Relaxed structures: Ru(0001) on Y2SiO5(−111) (X2 oxyorthosilicate structure)

The metal film is strained to fit the substrate, and the learned potential PET-MAD placed it. DFT then relaxed the substrate's upper half and the film's two nearest planes, with the rest of the film rigid.

The substrate's slab alone (40 O, 8 Si and 16 Y atoms), relaxed in r2SCAN+rVV10:
64
Lattice="0.0849 7.9403 0 -9.5375 0 0 0 0 30.1051" pbc="T T F"
O -7.999 5.93 5.5
O -3.49 0.671 5.676
Y -0.515 5.414 5.823
Y -7.879 0.114 6.346
O -2.186 4.026 6.317
O -5.55 6.91 6.27
Si -4.835 0.364 6.511
O -6.074 1.439 6.547
O -0.557 7.296 6.732
O -9.173 1.95 7.126
Y -6.557 5.156 7.059
Y -1.949 1.122 7.151
O -4.619 4.204 7.642
O -9.205 4.611 7.642
Si -2.986 4.218 7.715
O -4.214 0.438 8.06
Si -8.74 3.123 8.179
O -7.638 6.921 8.176
O -7.147 3.366 8.405
O -2.463 5.534 8.537
O -2.709 2.829 8.592
Y -5.153 2.339 9.008
Y -0.366 6.321 9.042
O -1.608 0.215 9.237
O -9.395 2.911 9.652
Si -7.025 7.272 9.664
O -6.86 0.904 9.85
Y -3.55 7.168 9.813
O -5.685 6.387 9.869
Y -1.734 2.018 10.497
O -8.217 6.623 10.564
O -3.86 1.212 10.728
O -5.663 3.31 10.955
O -1.204 5.733 11.053
Y -7.746 2.47 11.176
O -3.724 6.05 11.825
O -2.669 3.578 11.857
Y -5.872 5.274 11.891
O -0.096 1.584 12.039
Si -2.392 5.146 12.003
O -7.893 4.273 12.459
Y -9.061 6.092 12.638
Y -4.352 2.152 12.701
O -6.778 1.659 13.092
O -6.968 6.894 13.172
O -2.35 1.119 13.27
Si -0.756 1.363 13.505
O -1.756 5.511 13.479
O -5.298 4.053 13.631
Si -6.519 0.275 13.98
O -0.213 7.811 14.038
O -4.886 0.275 14.058
Y -7.553 3.36 14.539
O -0.333 2.532 14.566
Y -2.853 7.269 14.61
O -8.865 5.122 14.959
O -3.432 3.04 15.121
Si -4.666 4.121 15.174
Y -1.622 4.372 15.322
O -7.326 0.487 15.371
O -3.85 5.508 15.404
Y -8.901 7.012 15.854
O -6.008 3.819 16.015
O -1.418 6.498 16.172

The strained film alone (48 Ru atoms), relaxed in r2SCAN+rVV10:
48
Lattice="0.0849 7.9403 0 -9.5375 0 0 0 0 30.1051" pbc="T T F"
Ru -9.21 0.916 18.273
Ru -4.441 0.916 18.273
Ru -6.811 2.239 18.273
Ru -2.042 2.239 18.273
Ru -9.181 3.563 18.273
Ru -4.413 3.563 18.273
Ru -6.783 4.886 18.273
Ru -2.014 4.886 18.273
Ru -9.153 6.21 18.273
Ru -4.384 6.21 18.273
Ru -6.755 7.533 18.273
Ru -1.986 7.533 18.273
Ru -7.647 0.922 20.329
Ru -2.878 0.922 20.329
Ru -5.248 2.245 20.329
Ru -0.479 2.245 20.329
Ru -7.618 3.568 20.329
Ru -2.85 3.568 20.329
Ru -5.22 4.892 20.329
Ru -0.451 4.892 20.329
Ru -7.59 6.215 20.329
Ru -2.821 6.215 20.329
Ru -5.192 7.539 20.329
Ru -0.423 7.539 20.329
Ru -9.213 0.916 22.448
Ru -4.444 0.916 22.448
Ru -6.815 2.24 22.448
Ru -2.046 2.24 22.448
Ru -9.185 3.563 22.448
Ru -4.416 3.563 22.448
Ru -6.786 4.886 22.448
Ru -2.017 4.886 22.448
Ru -9.156 6.21 22.448
Ru -4.388 6.21 22.448
Ru -6.758 7.533 22.448
Ru -1.989 7.533 22.448
Ru -7.624 0.916 24.576
Ru -2.855 0.916 24.576
Ru -5.225 2.24 24.576
Ru -0.456 2.24 24.576
Ru -7.595 3.563 24.576
Ru -2.826 3.563 24.576
Ru -5.197 4.886 24.576
Ru -0.428 4.886 24.576
Ru -7.567 6.21 24.576
Ru -2.798 6.21 24.576
Ru -5.168 7.533 24.576
Ru -0.4 7.533 24.576
